Relaxed structures: Fm-3m RbCl(100) on Cmc21 K2S3(010)

5 cells of RbCl(100) on 2 of K2S3(010), with [031] along [10-1]; the film is strained by +0.3% and −0.8% in the plane and +0.3% along its normal. The learned potential PET-MAD placed the film on the substrate, for up to three pairs of terminations. DFT then relaxed up to 6 Å on each side of the interface, with the rest of the substrate held and the rest of the film rigid, and the same atoms of each slab alone.

The interface (30 Cl, 32 K, 30 Rb and 48 S atoms), relaxed in r2SCAN+rVV10:
140
Lattice="7.2722 7.3464 0 -7.2722 7.3464 0 0 0 50.4" pbc="T T F"
K -0.013 7.215 6.768
K -0.013 14.561 6.768
K -3.645 9.565 6.92
K 3.628 9.565 6.92
S -1.967 4.864 7.376
S 1.964 4.879 7.368
S -1.967 12.21 7.376
S 1.964 12.225 7.368
S -3.634 6.049 7.803
S 3.638 6.049 7.803
S -0.003 2.369 8.721
S -0.003 9.716 8.721
S -5.597 8.538 9.166
S -1.683 8.544 9.162
S 1.675 8.538 9.166
S 5.589 8.544 9.162
K 0.001 5.654 9.763
K 0.001 13 9.763
K -3.641 3.748 10.037
K 3.631 3.748 10.037
K -3.636 7.356 11.505
K 3.636 7.356 11.505
K 0 2.042 11.804
K 0 9.389 11.804
S -1.663 4.859 12.353
S 1.663 4.859 12.353
S -1.664 12.205 12.353
S 1.664 12.205 12.353
S 0 6.037 12.803
S 0 13.383 12.803
S -3.636 9.71 13.674
S 3.636 9.71 13.674
S -5.3 8.532 14.125
S -1.973 8.532 14.125
S 1.973 8.532 14.125
S 5.3 8.532 14.125
K -3.636 5.715 14.673
K 3.636 5.715 14.673
K 0 3.683 14.973
K 0 11.029 14.973
K 0 0.01 16.44
K 0 7.356 16.44
K -3.636 9.389 16.74
K 3.636 9.389 16.74
S -1.973 4.859 17.288
S 1.973 4.859 17.288
S -1.973 12.205 17.288
S 1.973 12.205 17.288
S -3.636 6.037 17.739
S 3.636 6.037 17.739
S 0 2.363 18.61
S 0 9.71 18.61
S -5.609 8.532 19.06
S -1.664 8.532 19.06
S 1.663 8.532 19.06
S 5.609 8.532 19.06
K 0 5.715 19.609
K 0 13.062 19.609
K -3.635 3.704 19.891
K 3.64 3.704 19.908
K -3.661 7.393 21.41
K 3.653 7.457 21.435
K 0.042 2.01 21.677
K -0.001 9.332 21.671
S -1.652 4.869 22.194
S 1.698 4.931 22.239
S 1.632 12.173 22.212
S -1.713 12.22 22.274
S -0.008 6.088 22.651
S -0.015 13.389 22.67
S -3.655 9.673 23.689
S 3.635 9.735 23.721
S -1.997 8.418 23.966
S 5.344 8.575 24.035
S -5.327 8.483 24.108
S 1.958 8.544 24.14
K -3.688 5.651 24.508
K 0.063 3.73 24.639
K 3.619 5.88 24.592
K -0.046 10.912 24.672
Rb -0.339 1.352 27.037
Cl -1.846 4.767 26.97
Rb -3.439 8.14 26.95
Cl 1.147 13.112 26.989
Cl 2.253 3.687 27.14
Rb 2.749 10.253 27.084
Rb 0.839 6.58 27.156
Cl 3.966 7.394 27.474
Cl -0.417 9.397 27.463
Rb -1.924 12.035 27.594
Rb -1.877 4.733 30.328
Cl -0.409 1.729 30.389
Rb 2.416 3.312 30.448
Cl -3.358 7.726 30.362
Rb 1.092 13.481 30.403
Cl 0.99 6.232 30.493
Cl 2.528 10.579 30.475
Rb 3.927 7.663 30.599
Rb -0.416 9.144 30.593
Cl -1.879 12.076 30.659
Rb -0.423 1.786 33.775
Cl 2.486 3.256 33.775
Cl -1.878 4.725 33.775
Rb 1.031 6.194 33.775
Rb -3.332 7.663 33.775
Cl 3.94 7.663 33.775
Cl -0.423 9.133 33.775
Rb 2.486 10.602 33.775
Rb -1.878 12.071 33.775
Cl 1.031 13.54 33.775
Cl -0.423 1.786 37.062
Rb 2.486 3.256 37.062
Rb -1.878 4.725 37.062
Cl 1.031 6.194 37.062
Cl -3.332 7.663 37.062
Rb 3.94 7.663 37.062
Rb -0.423 9.133 37.062
Cl 2.486 10.602 37.062
Cl -1.878 12.071 37.062
Rb 1.031 13.54 37.062
Rb -0.415 1.795 40.349
Rb 1.039 6.203 40.349
Rb -3.324 7.673 40.349
Rb 2.494 10.611 40.349
Rb -1.87 12.08 40.349
Cl 2.491 3.265 40.361
Cl -1.872 4.735 40.361
Cl 3.945 7.673 40.361
Cl -0.418 9.143 40.361
Cl 1.036 13.55 40.361
Cl -0.426 1.795 43.612
Rb 2.484 3.262 43.61
Rb -1.879 4.732 43.61
Cl 1.029 6.203 43.612
Cl -3.335 7.672 43.612
Rb 3.938 7.67 43.61
Rb -0.425 9.139 43.61
Cl 2.483 10.61 43.612
Cl -1.88 12.08 43.612
Rb 1.029 13.547 43.61

The strained slab of Fm-3m RbCl(100) alone (30 Cl and 30 Rb atoms), relaxed in r2SCAN+rVV10:
60
Lattice="7.2722 7.3464 0 -7.2722 7.3464 0 0 0 30.24" pbc="T T F"
Rb -0.425 1.794 6.935
Cl 2.485 3.269 6.93
Cl -1.878 4.731 6.926
Rb 1.029 6.199 6.932
Rb -3.333 7.668 6.934
Cl 3.938 7.672 6.933
Cl -0.425 9.139 6.93
Rb 2.482 10.61 6.932
Rb -1.875 12.074 6.95
Cl 1.029 13.55 6.932
Cl -0.422 1.8 10.183
Rb 2.492 3.262 10.184
Rb -1.874 4.735 10.19
Cl 1.032 6.199 10.184
Cl -3.329 7.668 10.182
Rb 3.948 7.67 10.19
Rb -0.416 9.139 10.188
Cl 2.491 10.614 10.184
Cl -1.87 12.078 10.192
Rb 1.038 13.552 10.191
Rb -0.421 1.783 13.477
Cl 2.488 3.252 13.477
Cl -1.875 4.722 13.477
Rb 1.034 6.191 13.477
Rb -3.33 7.66 13.477
Cl 3.943 7.66 13.477
Cl -0.421 9.13 13.477
Rb 2.488 10.599 13.477
Rb -1.875 12.068 13.477
Cl 1.034 13.537 13.477
Cl -0.421 1.783 16.765
Rb 2.488 3.252 16.765
Rb -1.875 4.722 16.765
Cl 1.034 6.191 16.765
Cl -3.33 7.66 16.765
Rb 3.943 7.66 16.765
Rb -0.421 9.13 16.765
Cl 2.488 10.599 16.765
Cl -1.875 12.068 16.765
Rb 1.034 13.537 16.765
Rb -0.413 1.792 20.052
Cl 2.494 3.262 20.063
Cl -1.87 4.731 20.063
Rb 1.042 6.2 20.052
Rb -3.321 7.669 20.052
Cl 3.948 7.67 20.063
Cl -0.415 9.139 20.063
Rb 2.496 10.608 20.052
Rb -1.867 12.077 20.052
Cl 1.039 13.547 20.063
Cl -0.423 1.792 23.314
Rb 2.486 3.259 23.312
Rb -1.877 4.728 23.312
Cl 1.031 6.199 23.314
Cl -3.332 7.669 23.314
Rb 3.941 7.667 23.312
Rb -0.423 9.136 23.312
Cl 2.486 10.607 23.314
Cl -1.878 12.077 23.314
Rb 1.032 13.544 23.312

The interface (30 Cl, 32 K, 30 Rb and 48 S atoms), relaxed in r2SCAN+rVV10:
140
Lattice="7.2722 7.3464 0 -7.2722 7.3464 0 0 0 51.2" pbc="T T F"
S 0.013 2.17 6.675
S 0.013 9.516 6.675
S -5.562 8.439 7.206
S 1.71 8.439 7.206
S -1.707 8.47 7.187
S 5.565 8.47 7.187
K -0.006 5.798 7.486
K -0.006 13.145 7.486
K -3.651 10.74 8.104
K 3.621 10.74 8.104
K -3.632 7.344 9.525
K 3.641 7.344 9.525
K 0.001 2.008 9.728
K 0.001 9.354 9.728
S -1.681 4.847 10.166
S 1.674 4.85 10.168
S -1.681 12.193 10.166
S 1.674 12.197 10.168
S -0.006 6.008 10.631
S -0.006 13.354 10.631
S -3.638 9.714 11.581
S 3.635 9.714 11.581
S -5.3 8.532 12.032
S -1.973 8.532 12.032
S 1.973 8.532 12.032
S 5.3 8.532 12.032
K -3.636 5.715 12.58
K 3.636 5.715 12.58
K 0 3.683 12.88
K 0 11.029 12.88
K 0 0.01 14.347
K 0 7.356 14.347
K -3.636 9.389 14.647
K 3.636 9.389 14.647
S -1.973 4.859 15.196
S 1.973 4.859 15.196
S -1.973 12.205 15.196
S 1.973 12.205 15.196
S -3.636 6.037 15.646
S 3.636 6.037 15.646
S 0 2.363 16.517
S 0 9.71 16.517
S -5.609 8.532 16.967
S -1.664 8.532 16.967
S 1.663 8.532 16.967
S 5.609 8.532 16.967
K 0 5.715 17.516
K 0 13.062 17.516
K -3.636 3.683 17.816
K 3.636 3.683 17.816
K -3.636 7.356 19.283
K 3.636 7.356 19.283
K 0 2.042 19.583
K 0 9.389 19.583
S -1.663 4.859 20.131
S 1.663 4.859 20.131
S -1.664 12.205 20.131
S 1.664 12.205 20.131
S -0.001 6.046 20.582
S 0 13.398 20.571
S -3.657 9.678 21.585
S 3.65 9.682 21.592
S -5.327 8.481 21.991
S -1.971 8.523 22.016
S 5.334 8.53 22.046
S 1.972 8.518 22.054
K -3.653 5.713 22.369
K 3.643 5.707 22.431
K 0.019 11.046 22.635
K 0.111 3.683 22.696
K -0.059 7.313 24.312
K -0.004 14.534 24.402
S -1.875 4.821 24.765
K -3.801 9.31 24.813
K 3.727 9.539 24.769
S -1.928 11.999 24.863
S 1.954 12.127 24.978
S 2.003 5.004 25.075
S -3.577 5.863 25.348
S 3.83 5.946 25.442
Cl 0.734 1.679 26.842
Cl -2.156 8.287 27.59
Rb -0.596 4.991 27.791
Rb 3.65 3.946 27.976
Rb -4.992 6.404 28.145
Rb 0.714 9.802 28.063
Rb 5.077 7.909 28.211
Cl 3.803 10.782 28.16
Cl 1.996 6.887 28.315
Cl -0.68 12.573 28.451
Rb -2.105 8.072 31.18
Cl -0.696 5.087 31.272
Cl -3.66 10.985 31.308
Rb 0.748 2.179 31.428
Cl -5.027 6.641 31.398
Rb 2.182 6.634 31.433
Cl 5.142 8.08 31.443
Cl 0.735 9.573 31.408
Rb 3.656 10.996 31.377
Rb -0.716 12.474 31.523
Cl 0.75 2.186 34.67
Cl -3.613 3.656 34.67
Rb -0.704 5.125 34.67
Rb -5.067 6.594 34.67
Cl 2.205 6.594 34.67
Cl -2.158 8.063 34.67
Rb 5.114 8.063 34.67
Rb 0.75 9.533 34.67
Rb -3.613 11.002 34.67
Cl -0.704 12.471 34.67
Rb 0.75 2.186 37.957
Rb -3.613 3.656 37.957
Cl -0.704 5.125 37.957
Cl -5.067 6.594 37.957
Rb 2.205 6.594 37.957
Rb -2.158 8.063 37.957
Cl 5.114 8.063 37.957
Cl 0.75 9.533 37.957
Cl -3.613 11.002 37.957
Rb -0.704 12.471 37.957
Rb -0.696 5.134 41.244
Rb -5.059 6.603 41.244
Rb 5.122 8.072 41.244
Rb 0.759 9.542 41.244
Rb -3.605 11.011 41.244
Cl 0.756 2.196 41.255
Cl -3.608 3.665 41.255
Cl 2.21 6.604 41.255
Cl -2.153 8.073 41.255
Cl -0.699 12.481 41.255
Rb 0.749 2.193 44.504
Rb -3.615 3.662 44.504
Cl -0.706 5.133 44.507
Cl -5.07 6.603 44.507
Rb 2.203 6.601 44.504
Rb -2.16 8.07 44.504
Cl 5.111 8.072 44.507
Cl 0.748 9.541 44.507
Cl -3.615 11.01 44.507
Rb -0.706 12.478 44.504
